Relaxed structures: I4/mmm MoSi2(001) on I4/mmm ZrAl3(001)

8 cells of MoSi2(001) on 5 of ZrAl3(001), with [1-10] along [2-10]; the film is strained by −1.3% and −1.3% in the plane and +0.7% along its normal. The learned potential PET-MAD placed the film on the substrate, for up to three pairs of terminations. DFT then relaxed up to 6 Å on each side of the interface, with the rest of the substrate held and the rest of the film rigid, and the same atoms of each slab alone.

The interface (60 Al, 24 Mo, 48 Si and 20 Zr atoms), relaxed in r2SCAN+rVV10:
152
Lattice="3.994 7.988 0 -7.988 3.994 0 0 0 40.32" pbc="T T F"
Al -0.006 1.996 6.547
Al -5.994 3.993 6.548
Al -2 3.993 6.548
Al 1.994 3.993 6.548
Al -4 5.99 6.547
Al -0.006 5.99 6.547
Al -2 7.987 6.548
Al 1.994 7.987 6.548
Al -4 9.984 6.547
Al -0.006 9.984 6.547
Zr -2.001 1.996 8.748
Al -3.999 3.994 8.652
Al -0.005 3.994 8.652
Zr -5.995 5.99 8.748
Zr -2.001 5.99 8.748
Zr 1.993 5.99 8.748
Al -3.999 7.988 8.652
Al -0.005 7.988 8.652
Al 3.989 7.988 8.652
Zr -2.001 9.984 8.748
Al -0.003 1.997 10.782
Al -5.995 3.994 10.781
Al -2.001 3.994 10.781
Al 1.994 3.994 10.781
Al -3.998 5.99 10.782
Al -0.003 5.991 10.782
Al -2.001 7.988 10.781
Al 1.994 7.988 10.781
Al -3.998 9.985 10.782
Al -0.004 9.985 10.782
Zr -1.997 1.997 12.8
Zr -5.991 5.991 12.8
Zr -1.997 5.991 12.8
Zr 1.997 5.991 12.8
Zr -1.997 9.985 12.8
Al 0 0 12.912
Al -3.994 3.994 12.912
Al 0 3.994 12.912
Al -3.994 7.988 12.912
Al 0 7.988 12.912
Al -3.994 1.997 15.053
Al 0 1.997 15.053
Al -5.991 3.994 15.053
Al -1.997 3.994 15.053
Al 1.997 3.994 15.053
Al -3.994 5.991 15.053
Al 0 5.991 15.053
Al -1.997 7.988 15.053
Al 1.997 7.988 15.053
Al -3.994 9.985 15.053
Zr 0.001 0.001 17.235
Al -1.999 1.998 17.185
Al -5.99 5.994 17.185
Al -1.996 5.992 17.194
Al 1.998 5.989 17.185
Al -1.994 9.986 17.184
Zr -3.988 3.997 17.319
Zr -0.002 4 17.319
Zr -3.991 7.984 17.32
Zr -0.004 7.986 17.319
Al -3.993 1.998 19.321
Al -0.012 1.953 19.313
Al -6.034 4.009 19.313
Al 1.997 3.995 19.32
Al 2.043 7.975 19.313
Al -3.979 10.031 19.313
Al -2.009 4.046 19.38
Al -3.942 6.005 19.38
Al -0.05 5.979 19.38
Al -1.983 7.939 19.38
Al -2.004 2.071 21.255
Al -5.917 6.001 21.257
Al 1.926 5.983 21.258
Al -1.986 9.913 21.261
Zr -4.121 3.945 21.441
Zr 0.051 3.867 21.442
Zr 0.131 8.039 21.44
Zr -4.043 8.119 21.439
Zr 0.002 0.002 21.535
Al -1.996 5.994 21.687
Si -1.911 0.959 23.49
Si 0.955 1.92 23.49
Si -6.069 3.048 23.49
Si -2.679 4.103 23.529
Si -0.1 5.311 23.528
Si -3.887 6.683 23.531
Si -1.306 7.889 23.531
Si -4.944 10.072 23.49
Mo -3.99 2.003 24.644
Mo 2.001 3.999 24.644
Mo 0.004 0.005 24.786
Mo -0.936 3.014 24.824
Mo -4.976 4.939 24.824
Mo 0.989 7.054 24.824
Mo -3.051 8.979 24.824
Mo -1.994 5.996 24.983
Si -1.985 1.061 26.071
Si -2.997 3.948 26.085
Si 0.055 4.993 26.085
Si -6.929 5.988 26.071
Si 2.942 6.005 26.071
Si -4.042 7 26.085
Si -0.99 8.045 26.086
Si -2.002 10.932 26.071
Si 0.003 0.006 27.414
Si -3.991 2.003 27.406
Si -0.982 3.009 27.409
Si 1.999 4 27.406
Si -4.982 4.984 27.408
Si -1.994 5.997 27.45
Si 0.994 7.009 27.408
Si -3.007 8.985 27.408
Mo -1.995 1.004 28.721
Mo 1.001 2.003 28.721
Mo -5.988 3.001 28.721
Mo -2.993 4 28.721
Mo 0.003 4.998 28.721
Mo 2.998 5.997 28.721
Mo -3.991 6.995 28.721
Mo -0.996 7.994 28.721
Si 0.002 0.006 30.002
Si -3.992 2.002 30.002
Si -0.997 3.001 30.002
Si 1.999 4 30.002
Si -4.991 4.998 30.002
Si -1.995 5.997 30.002
Si 1 6.995 30.002
Si -2.994 8.992 30.002
Si -1.992 1.004 31.313
Si -5.986 3.001 31.313
Si -2.99 3.999 31.313
Si 0.005 4.998 31.313
Si -6.984 5.996 31.313
Si -3.989 6.995 31.313
Si -0.993 7.993 31.313
Si -4.987 9.99 31.313
Mo -3.989 2.003 32.566
Mo -0.993 3.001 32.566
Mo -7.983 4 32.566
Mo -4.987 4.998 32.566
Mo -1.992 5.997 32.566
Mo 1.004 6.995 32.566
Mo -5.986 7.994 32.566
Mo -2.99 8.992 32.566
Si -1.99 1.003 33.83
Si -5.984 3 33.83
Si -2.989 3.999 33.83
Si 0.007 4.997 33.83
Si -6.983 5.996 33.83
Si -3.987 6.994 33.83
Si -0.992 7.993 33.83
Si -4.986 9.99 33.83

The strained slab of I4/mmm MoSi2(001) alone (24 Mo and 48 Si atoms), relaxed in r2SCAN+rVV10:
72
Lattice="3.994 7.988 0 -7.988 3.994 0 0 0 24" pbc="T T F"
Si -1.99 1.006 6.879
Si -5.984 3.003 6.879
Si -2.989 4.002 6.879
Si 0.007 5 6.879
Si -6.983 5.998 6.879
Si -3.987 6.997 6.879
Si -0.992 7.995 6.879
Si -4.986 9.992 6.879
Mo -3.987 2.005 8.103
Mo -0.992 3.003 8.103
Mo -7.981 4.002 8.103
Mo -4.986 5 8.103
Mo -1.99 5.998 8.103
Mo 1.005 6.997 8.103
Mo -5.984 7.996 8.103
Mo -2.989 8.994 8.103
Si -1.99 1.006 9.384
Si -5.984 3.003 9.384
Si -2.989 4.002 9.384
Si 0.007 5 9.384
Si -6.983 5.999 9.384
Si -3.987 6.997 9.384
Si -0.992 7.996 9.384
Si -4.986 9.993 9.384
Si -3.988 2.005 10.691
Si -0.993 3.004 10.691
Si -7.982 4.002 10.691
Si -4.987 5.001 10.691
Si -1.991 5.999 10.691
Si 1.004 6.998 10.691
Si -5.985 7.996 10.691
Si -2.99 8.995 10.691
Mo -1.992 1.007 12.002
Mo -5.985 3.004 12.002
Mo -2.99 4.002 12.002
Mo 0.006 5.001 12.002
Mo -6.984 5.999 12.002
Mo -3.988 6.998 12.002
Mo -0.993 7.996 12.002
Mo -4.987 9.993 12.002
Si 0.005 0.008 13.283
Si -3.989 2.005 13.283
Si -0.994 3.004 13.283
Si 2.002 4.002 13.283
Si -4.988 5.001 13.283
Si -1.992 5.999 13.283
Si 1.003 6.998 13.283
Si -2.991 8.995 13.283
Si -1.989 1.006 14.594
Si -5.983 3.003 14.594
Si -2.987 4.002 14.594
Si 0.008 5 14.594
Si -6.981 5.999 14.594
Si -3.986 6.997 14.594
Si -0.99 7.996 14.594
Si -4.984 9.993 14.594
Mo -3.986 2.006 15.847
Mo -0.99 3.004 15.847
Mo -7.98 4.003 15.847
Mo -4.984 5.001 15.847
Mo -1.989 6 15.847
Mo 1.007 6.998 15.847
Mo -5.983 7.997 15.847
Mo -2.987 8.995 15.847
Si -1.987 1.006 17.111
Si -5.981 3.003 17.111
Si -2.986 4.001 17.111
Si 0.01 5 17.111
Si -6.98 5.998 17.111
Si -3.984 6.997 17.111
Si -0.989 7.995 17.111
Si -4.983 9.992 17.111

The interface (60 Al, 24 Mo, 48 Si and 20 Zr atoms), relaxed in r2SCAN+rVV10:
152
Lattice="3.994 7.988 0 -7.988 3.994 0 0 0 40.32" pbc="T T F"
Al -2 1.998 6.567
Al -5.994 5.992 6.567
Al -2 5.992 6.567
Al 1.994 5.992 6.567
Al -2 9.986 6.567
Zr -3.996 3.992 6.739
Zr -0.002 3.992 6.739
Zr -3.996 7.986 6.739
Zr -0.002 7.986 6.739
Zr 3.993 7.986 6.739
Al -3.994 1.996 8.694
Al 0 1.996 8.694
Al -5.99 3.995 8.694
Al -1.996 3.995 8.694
Al -3.994 5.99 8.694
Al 0 5.99 8.694
Al -5.99 7.989 8.694
Al -1.996 7.989 8.694
Al 1.998 7.989 8.694
Al -3.994 9.984 8.694
Zr -7.984 3.992 10.71
Zr -3.99 3.992 10.71
Zr 0.004 3.992 10.71
Zr -3.99 7.986 10.71
Zr 0.004 7.986 10.71
Al -1.994 1.995 10.879
Al -5.988 5.989 10.879
Al -1.994 5.989 10.879
Al 2 5.989 10.879
Al -1.994 9.983 10.879
Al -3.994 1.997 12.969
Al 0 1.997 12.969
Al -5.991 3.994 12.969
Al -1.997 3.994 12.969
Al 1.997 3.994 12.969
Al -3.994 5.991 12.969
Al 0 5.991 12.969
Al -1.997 7.988 12.969
Al 1.997 7.988 12.969
Al -3.994 9.985 12.969
Al 0 0 15.11
Al -3.994 3.994 15.11
Al 0 3.994 15.11
Al -3.994 7.988 15.11
Al 0 7.988 15.11
Zr -1.997 1.997 15.222
Zr -5.991 5.991 15.222
Zr -1.997 5.991 15.222
Zr 1.997 5.991 15.222
Zr -1.997 9.985 15.222
Al -3.994 1.996 17.227
Al 0.008 2.004 17.244
Al -5.998 4.002 17.242
Al -1.994 4.004 17.234
Al -3.997 5.989 17.243
Al 0.002 5.995 17.246
Al -2 7.978 17.234
Al 2.003 7.98 17.245
Al -4.004 9.978 17.245
Al 1.994 3.996 17.263
Zr -2.03 2 19.262
Zr -5.972 5.974 19.329
Zr -2.001 5.989 19.289
Zr 1.975 6.009 19.343
Al 3.992 7.987 19.343
Zr -1.965 9.987 19.262
Al -4.013 4.007 19.357
Al 0.006 4.002 19.358
Al -4.002 7.983 19.352
Al 0.018 7.977 19.36
Al -0.005 2.039 21.272
Al -2.008 3.928 21.3
Al -1.995 8.044 21.27
Al -3.986 9.937 21.298
Al -4.002 2.004 21.461
Al -6.072 4.004 21.56
Al 1.986 4.003 21.558
Al 2.09 7.988 21.575
Al -3.852 5.95 21.664
Al -0.149 6.04 21.667
Si -4.389 3.628 23.441
Si 0.435 8.461 23.46
Si -3.484 10.608 23.547
Si -0.473 1.493 23.552
Si -1.458 4.512 23.561
Si 1.521 5.53 23.557
Si -5.472 6.562 23.566
Si -2.502 7.576 23.557
Mo -3.478 5.578 24.748
Mo -0.481 6.51 24.749
Mo -2.483 2.544 24.816
Mo 0.532 3.514 24.838
Mo -6.437 4.537 24.76
Mo 2.477 7.554 24.753
Mo -4.482 8.585 24.833
Mo -1.468 9.551 24.817
Si -0.477 1.541 26.081
Si -4.465 3.557 26.062
Si -1.487 4.527 26.082
Si 1.495 5.539 26.086
Si -5.449 6.556 26.087
Si -2.467 7.566 26.08
Si 0.509 8.536 26.064
Si -3.475 10.554 26.081
Si -2.481 2.547 27.395
Si 0.519 3.546 27.399
Si -6.464 4.55 27.398
Si -3.471 5.549 27.396
Si -0.484 6.545 27.396
Si 2.509 7.544 27.397
Si -4.473 8.549 27.398
Si -1.474 9.548 27.395
Mo -0.48 1.554 28.703
Mo -4.474 3.551 28.703
Mo -1.478 4.55 28.703
Mo 1.517 5.548 28.703
Mo -5.472 6.546 28.703
Mo -2.477 7.545 28.703
Mo 0.519 8.543 28.703
Mo -3.475 10.54 28.703
Si -2.477 2.552 29.984
Si 0.518 3.551 29.984
Si -6.471 4.549 29.984
Si -3.476 5.548 29.984
Si -0.48 6.546 29.984
Si 2.515 7.545 29.984
Si -4.474 8.543 29.984
Si -1.479 9.542 29.984
Si -0.477 1.553 31.295
Si -4.471 3.55 31.295
Si -1.476 4.549 31.295
Si 1.52 5.547 31.295
Si -5.47 6.546 31.295
Si -2.474 7.544 31.295
Si 0.521 8.543 31.295
Si -3.473 10.54 31.295
Mo -2.474 2.553 32.548
Mo 0.521 3.551 32.548
Mo -6.468 4.55 32.548
Mo -3.473 5.548 32.548
Mo -0.477 6.547 32.548
Mo 2.519 7.545 32.548
Mo -4.471 8.544 32.548
Mo -1.476 9.542 32.548
Si -0.475 1.553 33.812
Si -4.469 3.55 33.812
Si -1.474 4.548 33.812
Si 1.522 5.547 33.812
Si -5.468 6.545 33.812
Si -2.472 7.544 33.812
Si 0.523 8.542 33.812
Si -3.471 10.539 33.812
